Relaxed point defects in BaPtTeO6 (P312)

Each is one defect in a periodic cell, named by the atoms that it adds and removes. Nearby atoms may have rearranged, and its site needn't be the most stable one. Unless it was free, the lattice is the bulk crystal's, which may come from another functional.

Te in place of one Pt atom (Ba8O48Pt7Te9, charge +1, atomic moments summing to 0.9 μB), loosely relaxed in r2SCAN:
72
Lattice="-5.2555 -9.1028 0 -10.511 0 0 0 0 -11.6626" pbc="T T T"
O -14.641 -7.345 -9.91
O -6.925 -6.402 -9.906
O -4.708 -4.456 -9.901
O -12.444 -9.083 -9.843
O -7.172 -9.053 -9.784
O -9.524 -7.443 -9.842
O -12.221 -6.239 -9.785
O -9.843 -4.501 -9.837
O -12.113 -2.882 -9.838
O -6.881 -2.923 -9.779
O -9.574 -1.732 -9.842
O -4.314 -1.685 -9.837
Te -13.077 -7.624 -8.751
Te -5.254 -6.07 -8.75
Te -7.945 -7.622 -8.749
Pt -10.511 -6.054 -8.748
Te -10.511 -3.037 -8.75
Te -5.256 -2.964 -8.744
Pt -7.898 -1.528 -8.748
Pt -2.613 -1.526 -8.749
O -13.852 -9.053 -7.716
O -8.579 -9.078 -7.656
O -11.498 -7.446 -7.658
O -8.797 -6.237 -7.714
O -11.178 -4.5 -7.658
O -8.913 -2.878 -7.655
O -3.628 -2.914 -7.71
O -11.444 -1.725 -7.662
O -6.204 -1.687 -7.651
O -6.378 -7.349 -7.593
O -14.097 -6.404 -7.595
O -5.795 -4.46 -7.587
Ba -13.123 -4.539 -5.796
Ba -7.902 -4.545 -5.796
Ba -10.505 -0.023 -5.797
Ba -5.252 0 -5.776
O -12.477 -9.052 -4.005
O -7.218 -9.053 -4.009
O -14.743 -7.432 -4.006
O -9.48 -7.425 -4.004
O -12.198 -6.282 -4.01
O -6.943 -6.276 -4.006
O -9.845 -4.502 -4.005
O -4.585 -4.503 -4.003
O -12.11 -2.878 -4.007
O -6.855 -2.878 -4.009
O -9.571 -1.731 -4.008
O -4.315 -1.735 -4.005
Te -13.142 -7.585 -2.919
Te -7.877 -7.585 -2.917
Pt -10.509 -6.069 -2.917
Pt -5.254 -6.07 -2.917
Te -10.51 -3.036 -2.919
Te -5.255 -3.041 -2.917
Pt -7.882 -1.518 -2.918
Pt -2.626 -1.519 -2.918
O -13.801 -9.051 -1.826
O -8.54 -9.052 -1.829
O -11.541 -7.423 -1.83
O -6.277 -7.43 -1.829
O -14.073 -6.273 -1.831
O -8.818 -6.279 -1.826
O -11.173 -4.5 -1.829
O -5.922 -4.504 -1.828
O -8.911 -2.875 -1.829
O -3.655 -2.875 -1.825
O -11.446 -1.727 -1.832
O -6.193 -1.731 -1.83
Ba -5.253 0 -0.058
Ba -13.117 -4.546 -0.038
Ba -7.899 -4.535 -0.038
Ba -10.514 -0.023 -0.038

Pt in place of one O atom (Ba8O47Pt9Te8, charge +2), loosely relaxed in r2SCAN:
72
Lattice="-5.2555 -9.1028 0 -10.511 0 0 0 0 -11.6626" pbc="T T T"
O -9.507 -2.154 -10.247
O -9.943 -4.783 -9.957
O -6.614 -2.715 -10.023
O -12.59 -9.021 -9.916
O -12.245 -6.385 -9.835
O -4.511 -4.385 -9.766
O -12.14 -2.888 -9.813
O -9.444 -7.594 -9.723
O -4.422 -7.422 -9.74
O -7.007 -6.124 -9.701
O -4.157 -1.546 -9.71
O -6.85 -8.986 -9.598
Pt -7.986 -1.606 -9.012
Te -10.468 -3.247 -8.938
Te -13.162 -7.616 -8.698
Pt -10.567 -6.211 -8.722
Pt -5.264 -5.907 -8.68
Te -5.192 -2.871 -8.729
Pt -2.482 -1.462 -8.657
Pt -15.344 -9.098 -8.62
Te -7.859 -7.492 -8.622
O -8.821 -3.093 -7.962
O -11.082 -1.633 -7.812
O -6.33 -1.59 -7.773
O -14.052 -6.182 -7.682
O -11.223 -4.553 -7.734
O -11.614 -7.534 -7.554
O -8.919 -6.29 -7.573
O -5.89 -4.324 -7.642
O -3.615 -2.727 -7.575
O -8.341 -9.018 -7.527
O -6.275 -7.217 -7.515
Ba -7.883 -4.535 -5.796
Ba -2.635 -4.549 -5.775
Ba -5.165 -0.075 -5.771
Ba -5.419 -9.043 -5.563
O -7.341 -9.063 -3.984
O -12.437 -9.045 -4.014
O -14.714 -7.435 -4.008
O -9.532 -7.431 -3.969
O -12.206 -6.255 -3.991
O -6.964 -6.33 -4.013
O -9.872 -4.494 -4.027
O -4.602 -4.539 -3.995
O -6.859 -2.903 -4.011
O -12.13 -2.839 -4.03
O -4.345 -1.772 -3.977
O -9.566 -1.724 -4.036
Te -13.112 -7.585 -2.919
Te -7.941 -7.582 -2.878
Pt -5.271 -6.106 -2.917
Pt -10.525 -6.043 -2.903
Te -5.275 -3.083 -2.899
Te -10.524 -3.026 -2.945
Pt -7.871 -1.524 -2.943
Pt -2.674 -1.535 -2.89
O -8.926 -2.86 -1.86
O -11.466 -1.722 -1.855
O -13.764 -9.062 -1.847
O -8.58 -9.062 -1.781
O -6.308 -7.463 -1.835
O -11.535 -7.401 -1.804
O -14.097 -6.317 -1.815
O -8.833 -6.243 -1.809
O -5.95 -4.552 -1.827
O -11.193 -4.465 -1.839
O -3.674 -2.918 -1.806
O -6.214 -1.771 -1.819
Ba -10.47 -0.062 -0.21
Ba -13.129 -4.595 -0.043
Ba -7.884 -4.461 -0.033
Ba -5.315 -0.044 -0.026

Pt in place of one O atom (Ba8O47Pt9Te8, charge +4), loosely relaxed in r2SCAN:
72
Lattice="-5.2555 -9.1028 0 -10.511 0 0 0 0 -11.6626" pbc="T T T"
O -9.427 -7.41 -9.894
O -12.124 -6.283 -9.932
O -9.852 -4.514 -9.9
O -12.481 -9.093 -9.763
O -7.103 -9.052 -9.798
O -14.778 -7.56 -9.777
O -4.581 -4.449 -9.781
O -1.691 -2.925 -9.757
O -6.841 -2.803 -9.806
O -9.666 -1.599 -9.81
O -6.894 -6.218 -9.748
O -4.348 -1.658 -9.729
Te -12.982 -7.526 -8.821
Te -7.897 -7.535 -8.763
Pt -10.453 -6.093 -8.773
Te -10.59 -3.182 -8.767
Pt -5.178 -6.036 -8.733
Te -5.269 -3 -8.667
Pt -7.988 -1.572 -8.734
Pt -2.66 -1.48 -8.718
Pt -10.351 -0.052 -8.747
O -6.026 -7.612 -7.755
O -11.342 -1.522 -7.776
O -8.534 -8.985 -7.676
O -11.451 -7.493 -7.679
O -13.968 -6.294 -7.717
O -8.772 -6.241 -7.656
O -8.988 -2.949 -7.724
O -11.223 -4.571 -7.65
O -5.868 -4.543 -7.632
O -3.671 -2.779 -7.583
O -6.343 -1.779 -7.587
Ba -2.658 -4.55 -5.702
Ba -7.88 -4.495 -5.722
Ba -5.2 -0.062 -5.725
Ba -0.019 -0.022 -5.494
O -12.486 -9.046 -4.031
O -7.284 -9.038 -4.018
O -14.725 -7.402 -4.006
O -9.528 -7.432 -3.99
O -12.211 -6.264 -3.987
O -6.959 -6.294 -4.032
O -9.841 -4.525 -3.99
O -4.591 -4.511 -3.997
O -6.824 -2.872 -4.007
O -12.068 -2.849 -4.034
O -9.522 -1.788 -4.012
O -4.286 -1.765 -4.019
Te -13.126 -7.582 -2.916
Te -7.929 -7.567 -2.923
Pt -10.529 -6.069 -2.899
Pt -5.27 -6.065 -2.922
Te -10.488 -3.063 -2.911
Te -5.238 -3.042 -2.915
Pt -7.852 -1.528 -2.92
Pt -2.62 -1.524 -2.926
O -13.764 -9.064 -1.841
O -8.527 -9.055 -1.819
O -11.549 -7.422 -1.811
O -6.335 -7.384 -1.841
O -14.108 -6.318 -1.804
O -8.844 -6.275 -1.818
O -11.176 -4.497 -1.818
O -5.898 -4.499 -1.822
O -8.897 -2.868 -1.809
O -3.64 -2.87 -1.832
O -11.442 -1.754 -1.844
O -6.166 -1.729 -1.836
Ba -5.282 -9.069 -0.337
Ba -7.831 -4.57 -0.103
Ba -2.655 -4.521 -0.127
Ba -5.251 -0.024 -0.107

Pt in place of one O atom (Ba8O47Pt9Te8, charge -2), loosely relaxed in r2SCAN:
72
Lattice="-5.2555 -9.1028 0 -10.511 0 0 0 0 -11.6626" pbc="T T T"
Ba -15.601 -9.04 -11.606
Ba -13.046 -4.711 -11.605
Ba -7.874 -4.485 -11.613
Ba -5.533 -0.085 -11.562
O -6.456 -2.71 -10.375
O -6.795 -6.327 -10.01
O -9.936 -4.457 -9.978
O -9.35 -7.48 -9.932
O -4.415 -4.429 -9.873
O -4.196 -1.554 -9.853
O -7.043 -9.085 -9.812
O -12.141 -6.399 -9.773
O -1.702 -2.947 -9.774
O -12.612 -9.077 -9.683
O -14.649 -7.422 -9.714
O -9.752 -1.691 -9.712
Te -7.734 -7.555 -8.854
Te -5.274 -2.92 -8.948
Pt -10.399 -6.122 -8.84
Pt -5.155 -5.964 -8.825
Te -10.58 -3.122 -8.734
Pt -2.588 -1.495 -8.709
Pt -8.078 -1.534 -8.605
Te -13.08 -7.609 -8.486
O -6.029 -4.392 -7.918
O -8.642 -6.196 -7.829
O -6.223 -1.748 -7.753
O -11.229 -7.448 -7.672
O -6.166 -7.333 -7.727
O -3.524 -5.98 -7.698
O -11.175 -4.65 -7.707
O -3.743 -2.766 -7.672
O -8.36 -8.953 -7.642
O -9.004 -3.036 -7.642
O -11.511 -1.919 -7.518
Pt -13.286 -8.914 -6.319
Ba -7.828 -4.551 -5.901
Ba -2.612 -4.402 -5.887
Ba -5.012 -0.176 -5.93
Ba -0.407 -0.024 -5.842
O -12.62 -9.014 -4.313
O -4.371 -7.461 -4.051
O -12.281 -6.215 -4.062
O -6.828 -2.949 -4.05
O -9.569 -7.467 -3.991
O -7.06 -6.328 -3.976
O -4.623 -4.578 -4.007
O -9.865 -4.476 -3.993
O -12.148 -2.839 -3.963
O -4.308 -1.811 -3.988
O -9.622 -1.735 -4.031
O -7.334 -9.07 -3.917
Te -13.224 -7.581 -3.051
Pt -10.589 -6.058 -2.959
Pt -7.864 -1.554 -3.008
Pt -5.349 -6.119 -2.915
Te -5.267 -3.102 -2.907
Te -10.53 -3.008 -2.889
Te -8.005 -7.605 -2.84
Pt -2.68 -1.545 -2.829
O -13.8 -9.06 -1.955
O -11.606 -7.495 -1.97
O -14.135 -6.324 -1.874
O -11.266 -4.501 -1.874
O -6.18 -1.737 -1.897
O -8.675 -9.074 -1.758
O -6.376 -7.457 -1.787
O -8.928 -6.254 -1.814
O -5.987 -4.537 -1.827
O -3.672 -2.978 -1.798
O -8.993 -2.875 -1.759
O -11.472 -1.703 -1.773

Pt in place of one O atom (Ba8O47Pt9Te8, charge +1, atomic moments summing to 0.9 μB), loosely relaxed in r2SCAN:
72
Lattice="-5.2555 -9.1028 0 -10.511 0 0 0 0 -11.6626" pbc="T T T"
Ba -13.097 -4.67 -11.65
Ba -7.886 -4.47 -11.66
Ba -5.358 -0.033 -11.638
O -9.544 -2.151 -10.297
O -10.043 -4.75 -10.067
O -6.605 -2.734 -10.064
O -12.633 -9.033 -9.92
O -12.243 -6.428 -9.755
O -6.963 -6.172 -9.753
O -4.487 -4.392 -9.759
O -1.686 -2.867 -9.847
O -6.958 -8.977 -9.661
O -9.447 -7.577 -9.734
O -4.363 -7.466 -9.658
O -4.208 -1.533 -9.707
Te -10.514 -3.242 -8.989
Pt -8.036 -1.616 -9.045
Te -7.848 -7.494 -8.658
Pt -10.532 -6.18 -8.735
Pt -5.236 -5.92 -8.676
Te -5.229 -2.883 -8.747
Pt -2.528 -1.454 -8.669
Pt -10.124 -0.075 -8.595
Te -13.115 -7.659 -8.542
O -8.871 -3.136 -8.016
O -11.242 -4.539 -7.769
O -11.152 -1.681 -7.815
O -6.377 -1.614 -7.781
O -5.914 -4.333 -7.658
O -8.848 -6.23 -7.627
O -3.548 -6.115 -7.631
O -3.66 -2.712 -7.57
O -8.347 -8.999 -7.523
O -11.436 -7.441 -7.481
O -6.266 -7.247 -7.538
Ba -7.89 -4.504 -5.83
Ba -2.612 -4.512 -5.799
Ba -5.157 -0.123 -5.8
Ba -5.42 -9.044 -5.586
O -7.328 -9.064 -3.968
O -12.427 -9.04 -4.021
O -14.721 -7.441 -4.008
O -9.539 -7.437 -3.97
O -6.974 -6.323 -4.012
O -12.214 -6.241 -3.99
O -9.861 -4.485 -4.019
O -4.584 -4.543 -3.987
O -6.826 -2.902 -4.011
O -12.108 -2.828 -4.007
O -4.314 -1.777 -3.958
O -9.544 -1.723 -4.037
Te -13.113 -7.583 -2.928
Te -7.948 -7.582 -2.875
Pt -5.276 -6.106 -2.918
Pt -10.527 -6.037 -2.906
Te -5.248 -3.088 -2.885
Te -10.502 -3.014 -2.927
Pt -7.846 -1.526 -2.947
Pt -2.652 -1.533 -2.863
O -13.759 -9.066 -1.859
O -8.891 -2.866 -1.863
O -8.588 -9.058 -1.773
O -6.316 -7.458 -1.834
O -11.54 -7.394 -1.807
O -14.102 -6.325 -1.817
O -8.838 -6.237 -1.811
O -5.947 -4.553 -1.824
O -11.183 -4.457 -1.833
O -3.646 -2.936 -1.788
O -6.189 -1.764 -1.821
O -11.427 -1.695 -1.839
Ba -15.687 -9.098 -0.149

Pt in place of one O atom (Ba8O47Pt9Te8, charge +3, atomic moments summing to 0.9 μB), loosely relaxed in r2SCAN:
72
Lattice="-5.2555 -9.1028 0 -10.511 0 0 0 0 -11.6626" pbc="T T T"
O -9.909 -4.475 -9.951
O -7.187 -9.053 -9.857
O -9.442 -7.386 -9.898
O -12.157 -6.357 -9.804
O -6.869 -6.263 -9.818
O -4.585 -4.45 -9.793
O -1.72 -2.919 -9.769
O -6.851 -2.83 -9.826
O -4.374 -1.661 -9.754
O -9.678 -1.594 -9.829
O -7.187 -0.011 -9.789
O -14.773 -7.577 -9.74
Te -7.889 -7.527 -8.801
Pt -10.449 -6.069 -8.765
Te -10.608 -3.167 -8.78
Pt -7.981 -1.563 -8.768
Pt -5.17 -6.043 -8.739
Te -5.282 -3.001 -8.686
Pt -2.689 -1.471 -8.738
Pt -10.376 -0.064 -8.741
Te -12.972 -7.629 -8.622
O -6.045 -7.616 -7.764
O -11.391 -1.535 -7.782
O -8.537 -8.967 -7.691
O -13.996 -6.177 -7.687
O -8.708 -6.198 -7.701
O -9.012 -2.931 -7.735
O -11.307 -7.436 -7.61
O -11.219 -4.545 -7.64
O -5.881 -4.53 -7.649
O -3.692 -2.767 -7.586
O -6.343 -1.766 -7.609
Ba -7.883 -4.477 -5.753
Ba -2.662 -4.528 -5.728
Ba -5.17 -0.096 -5.742
Ba -0.026 -0.033 -5.514
O -12.475 -9.052 -4.043
O -7.276 -9.048 -4.007
O -14.733 -7.411 -4.019
O -9.532 -7.435 -4.001
O -12.216 -6.261 -4.004
O -6.967 -6.291 -4.036
O -9.837 -4.518 -3.993
O -4.576 -4.514 -3.986
O -6.802 -2.883 -3.997
O -12.063 -2.847 -4.016
O -9.51 -1.786 -4.016
O -4.274 -1.767 -3.987
Te -13.127 -7.586 -2.936
Te -7.935 -7.571 -2.927
Pt -10.533 -6.065 -2.913
Pt -5.274 -6.071 -2.929
Te -10.478 -3.056 -2.905
Te -5.219 -3.052 -2.89
Pt -7.837 -1.533 -2.924
Pt -2.609 -1.528 -2.898
O -13.766 -9.067 -1.859
O -8.536 -9.052 -1.814
O -11.553 -7.419 -1.827
O -6.339 -7.388 -1.849
O -14.111 -6.327 -1.817
O -8.85 -6.271 -1.828
O -11.172 -4.496 -1.819
O -5.9 -4.514 -1.816
O -8.877 -2.875 -1.814
O -3.615 -2.895 -1.805
O -11.412 -1.733 -1.837
O -6.158 -1.734 -1.824
Ba -5.258 -9.024 -0.306
Ba -13.128 -4.614 -0.062
Ba -7.843 -4.584 -0.08
Ba -5.278 -0.001 -0.07

Pt in place of one O atom (Ba8O47Pt9Te8, charge -1, atomic moments summing to 0.9 μB), loosely relaxed in r2SCAN:
72
Lattice="-5.2555 -9.1028 0 -10.511 0 0 0 0 -11.6626" pbc="T T T"
Ba -15.639 -9.04 -11.611
Ba -13.05 -4.682 -11.613
Ba -7.879 -4.501 -11.623
Ba -5.481 -0.062 -11.578
O -6.601 -2.743 -10.183
O -6.804 -6.322 -9.996
O -9.905 -4.459 -9.96
O -9.383 -7.458 -9.921
O -4.446 -4.452 -9.878
O -4.218 -1.614 -9.868
O -7.083 -9.073 -9.845
O -12.163 -6.368 -9.756
O -12.155 -2.917 -9.812
O -12.523 -9.067 -9.656
O -14.649 -7.458 -9.709
O -9.659 -1.683 -9.729
Te -7.763 -7.555 -8.855
Te -5.248 -2.962 -8.894
Pt -10.418 -6.094 -8.819
Pt -5.164 -5.998 -8.813
Te -10.534 -3.089 -8.747
Pt -2.58 -1.498 -8.744
Pt -7.982 -1.539 -8.603
Te -13.076 -7.605 -8.498
O -5.981 -4.429 -7.855
O -8.661 -6.201 -7.814
O -8.389 -8.971 -7.667
O -6.189 -7.354 -7.73
O -3.534 -6.037 -7.674
O -11.16 -4.594 -7.702
O -3.686 -2.802 -7.689
O -6.168 -1.767 -7.695
O -11.276 -7.401 -7.631
O -8.955 -3.02 -7.648
O -11.472 -1.852 -7.577
Pt -13.329 -9.018 -6.407
Ba -7.828 -4.572 -5.897
Ba -2.608 -4.429 -5.884
Ba -5.011 -0.123 -5.908
Ba -5.702 -9.092 -5.84
O -12.617 -9.071 -4.274
O -4.352 -7.449 -4.067
O -12.264 -6.246 -4.077
O -6.865 -2.926 -4.056
O -9.645 -1.723 -4.059
O -9.565 -7.468 -3.981
O -7.056 -6.332 -3.983
O -4.645 -4.552 -4.023
O -9.876 -4.486 -4.008
O -1.66 -2.853 -3.963
O -4.327 -1.783 -3.97
O -7.338 -9.076 -3.909
Te -13.221 -7.581 -3.046
Pt -10.583 -6.064 -2.954
Pt -7.911 -1.538 -3.03
Pt -5.345 -6.107 -2.931
Te -5.294 -3.086 -2.914
Te -10.544 -3.015 -2.917
Te -7.995 -7.603 -2.837
Pt -2.689 -1.545 -2.823
O -13.841 -9.062 -1.97
O -11.609 -7.497 -1.959
O -14.125 -6.306 -1.892
O -11.225 -4.492 -1.856
O -8.924 -2.852 -1.852
O -6.234 -1.723 -1.908
O -6.363 -7.445 -1.794
O -8.926 -6.257 -1.809
O -6.001 -4.535 -1.844
O -3.707 -2.962 -1.791
O -11.462 -1.716 -1.784
O -8.66 -9.071 -1.747

Pt in place of one Ba atom (Ba7O48Pt9Te8, charge +2), loosely relaxed in r2SCAN:
72
Lattice="-5.2555 -9.1028 0 -10.511 0 0 0 0 -11.6626" pbc="T T T"
Ba -2.65 -4.563 -11.605
Ba -7.885 -4.529 -11.605
Ba -5.234 -0.009 -11.604
O -12.462 -9.057 -9.867
O -7.259 -9.067 -9.933
O -14.727 -7.368 -9.943
O -9.481 -7.401 -9.874
O -12.172 -6.287 -9.875
O -6.943 -6.26 -9.865
O -9.853 -4.512 -9.868
O -12.132 -2.892 -9.86
O -6.854 -2.879 -9.852
O -9.549 -1.742 -9.938
O -4.595 -4.485 -9.85
O -4.331 -1.727 -9.848
Te -13.155 -7.583 -8.816
Te -7.872 -7.598 -8.814
Pt -10.508 -6.066 -8.766
Pt -5.256 -6.078 -8.802
Te -10.504 -3.016 -8.82
Te -5.262 -3.029 -8.76
Pt -7.899 -1.506 -8.805
Pt -2.618 -1.511 -8.8
O -13.834 -9.047 -7.734
O -8.532 -9.049 -7.704
O -11.557 -7.427 -7.697
O -6.264 -7.442 -7.726
O -14.079 -6.281 -7.707
O -8.803 -6.292 -7.695
O -11.152 -4.479 -7.691
O -5.878 -4.517 -7.665
O -8.919 -2.853 -7.703
O -3.668 -2.825 -7.663
O -6.239 -1.752 -7.665
O -11.445 -1.71 -7.725
Ba -7.865 -4.554 -5.911
Ba -2.632 -4.526 -5.912
Ba -5.267 -0.018 -5.91
Ba -0.003 -0.005 -5.937
O -14.755 -7.467 -3.954
O -9.512 -7.451 -3.997
O -12.187 -6.246 -4.002
O -9.81 -4.52 -3.991
O -4.65 -4.535 -3.982
O -6.869 -2.816 -3.972
O -4.27 -1.755 -3.976
O -7.172 -9.062 -3.946
O -12.487 -9.045 -3.932
O -6.94 -6.31 -3.938
O -12.1 -2.879 -3.931
O -9.603 -1.688 -3.944
Te -7.929 -7.604 -2.925
Te -13.116 -7.538 -2.927
Pt -10.503 -6.073 -2.895
Pt -5.234 -6.095 -2.877
Te -10.482 -3.076 -2.918
Te -5.263 -3.036 -2.875
Pt -7.919 -1.516 -2.868
Pt -2.618 -1.5 -2.87
O -8.555 -9.045 -1.812
O -11.56 -7.432 -1.8
O -14.053 -6.261 -1.828
O -8.793 -6.302 -1.802
O -11.163 -4.484 -1.799
O -5.917 -4.519 -1.809
O -8.918 -2.886 -1.809
O -3.652 -2.871 -1.807
O -6.211 -1.724 -1.805
O -13.905 -9.1 -1.735
O -6.16 -7.485 -1.733
O -0.951 -1.621 -1.728
Pt -5.261 -9.098 -0.9

Pt in place of one Te atom (Ba8O48Pt9Te7, charge -2), loosely relaxed in r2SCAN:
72
Lattice="-5.2555 -9.1028 0 -10.511 0 0 0 0 -11.6626" pbc="T T T"
Ba -15.724 -9.066 -11.584
Ba -10.571 -9.082 -11.583
Ba -13.126 -4.615 -11.583
Ba -7.881 -4.555 -11.613
O -6.965 -6.307 -9.861
O -9.857 -4.472 -9.862
O -6.831 -2.887 -9.857
O -7.228 -9.06 -9.84
O -4.323 -7.464 -9.843
O -9.478 -7.44 -9.837
O -12.176 -6.189 -9.846
O -4.59 -4.496 -9.843
O -12.116 -2.867 -9.846
O -9.585 -1.727 -9.834
O -4.314 -1.733 -9.841
O -7.141 -0.024 -9.835
Pt -13.138 -7.59 -8.751
Pt -10.521 -6.079 -8.75
Pt -5.241 -6.079 -8.751
Te -7.882 -7.586 -8.746
Te -10.513 -3.04 -8.749
Te -5.262 -3.042 -8.748
Pt -7.886 -1.508 -8.743
Pt -2.631 -1.52 -8.749
O -8.538 -9.061 -7.651
O -11.441 -7.462 -7.66
O -6.282 -7.439 -7.658
O -3.579 -6.177 -7.666
O -11.186 -4.498 -7.662
O -3.655 -2.871 -7.657
O -11.462 -1.735 -7.654
O -6.187 -1.733 -7.654
O -8.622 -0.016 -7.655
O -8.799 -6.304 -7.634
O -5.904 -4.477 -7.633
O -8.949 -2.884 -7.63
Ba -15.71 -9.091 -5.914
Ba -10.558 -9.063 -5.915
Ba -13.154 -4.613 -5.914
Ba -7.881 -4.55 -5.884
O -12.471 -9.054 -4.003
O -7.2 -9.052 -4.002
O -14.745 -7.433 -4.005
O -9.487 -7.435 -4.008
O -12.203 -6.278 -4.005
O -6.955 -6.271 -4.002
O -9.834 -4.499 -4
O -4.586 -4.499 -4.006
O -12.12 -2.894 -4.003
O -6.859 -2.889 -4.001
O -9.575 -1.727 -4.007
O -4.324 -1.714 -4.005
Te -13.142 -7.588 -2.92
Te -7.885 -7.596 -2.917
Pt -10.508 -6.068 -2.918
Pt -5.261 -6.067 -2.918
Te -10.519 -3.032 -2.917
Te -5.247 -3.03 -2.917
Pt -7.883 -1.523 -2.917
Pt -2.627 -1.518 -2.918
O -13.807 -9.052 -1.832
O -8.564 -9.053 -1.831
O -11.539 -7.431 -1.833
O -6.282 -7.431 -1.827
O -14.074 -6.274 -1.835
O -8.813 -6.27 -1.834
O -11.18 -4.501 -1.827
O -5.93 -4.497 -1.833
O -8.907 -2.888 -1.832
O -3.644 -2.891 -1.831
O -11.438 -1.711 -1.832
O -6.187 -1.721 -1.829

Pt in place of one Te atom (Ba8O48Pt9Te7, charge -1, atomic moments summing to 0.9 μB), loosely relaxed in r2SCAN:
72
Lattice="-5.2555 -9.1028 0 -10.511 0 0 0 0 -11.6626" pbc="T T T"
Ba -15.741 -9.088 -11.626
Ba -10.549 -9.094 -11.616
Ba -13.124 -4.598 -11.612
Ba -7.884 -4.555 -11.64
O -6.965 -6.299 -9.853
O -9.862 -4.486 -9.855
O -7.211 -9.057 -9.83
O -9.485 -7.436 -9.842
O -4.29 -7.415 -9.847
O -12.172 -6.258 -9.845
O -4.603 -4.499 -9.846
O -12.118 -2.878 -9.838
O -6.843 -2.881 -9.849
O -9.574 -1.738 -9.844
O -4.314 -1.73 -9.836
O -7.138 -0.013 -9.818
Pt -13.166 -7.597 -8.75
Pt -7.887 -1.516 -8.75
Te -7.892 -7.587 -8.75
Pt -10.52 -6.076 -8.749
Pt -5.258 -6.072 -8.746
Te -10.515 -3.044 -8.748
Te -5.259 -3.037 -8.748
Pt -2.628 -1.52 -8.749
O -8.545 -9.059 -7.658
O -11.488 -7.435 -7.662
O -6.293 -7.423 -7.651
O -3.582 -6.18 -7.678
O -11.182 -4.502 -7.656
O -3.652 -2.876 -7.662
O -11.448 -1.72 -7.666
O -6.195 -1.738 -7.651
O -8.817 -6.299 -7.643
O -5.913 -4.485 -7.644
O -8.939 -2.883 -7.641
O -8.549 -0.001 -7.647
Ba -15.737 -9.093 -5.872
Ba -10.542 -9.065 -5.889
Ba -13.146 -4.586 -5.877
Ba -7.885 -4.553 -5.857
O -12.472 -9.054 -4.008
O -7.203 -9.054 -4.003
O -14.742 -7.433 -4.006
O -9.485 -7.434 -4.008
O -12.201 -6.28 -4.006
O -6.95 -6.276 -4.003
O -9.838 -4.5 -4.001
O -4.586 -4.502 -4.006
O -12.118 -2.889 -4.005
O -6.858 -2.887 -4.003
O -9.576 -1.727 -4.008
O -4.321 -1.717 -4.006
Te -13.139 -7.589 -2.92
Te -7.884 -7.595 -2.917
Pt -10.509 -6.07 -2.917
Pt -5.258 -6.069 -2.917
Te -10.518 -3.034 -2.917
Te -5.247 -3.032 -2.918
Pt -7.882 -1.523 -2.919
Pt -2.627 -1.519 -2.918
O -13.806 -9.054 -1.831
O -8.558 -9.054 -1.83
O -11.538 -7.431 -1.83
O -6.281 -7.432 -1.826
O -14.073 -6.277 -1.831
O -8.814 -6.273 -1.833
O -11.179 -4.502 -1.826
O -5.925 -4.498 -1.831
O -8.909 -2.884 -1.832
O -3.645 -2.889 -1.829
O -11.441 -1.716 -1.83
O -6.189 -1.724 -1.83
